Relaxed structures: bilayer TiGeTe

The layers stand free in vacuum.

One layer alone (2 Ge, 2 Te and 2 Ti atoms), relaxed in r2SCAN+rVV10:
6
Lattice="3.6195 0 0 0 3.6195 0 0 0 30.24" pbc="T T F"
Te 1.81 0 16.594
Ti 0 1.81 17.871
Ge 0 0 19.904
Ge 1.81 1.81 19.904
Ti 1.81 0 21.937
Te 0 1.81 23.214
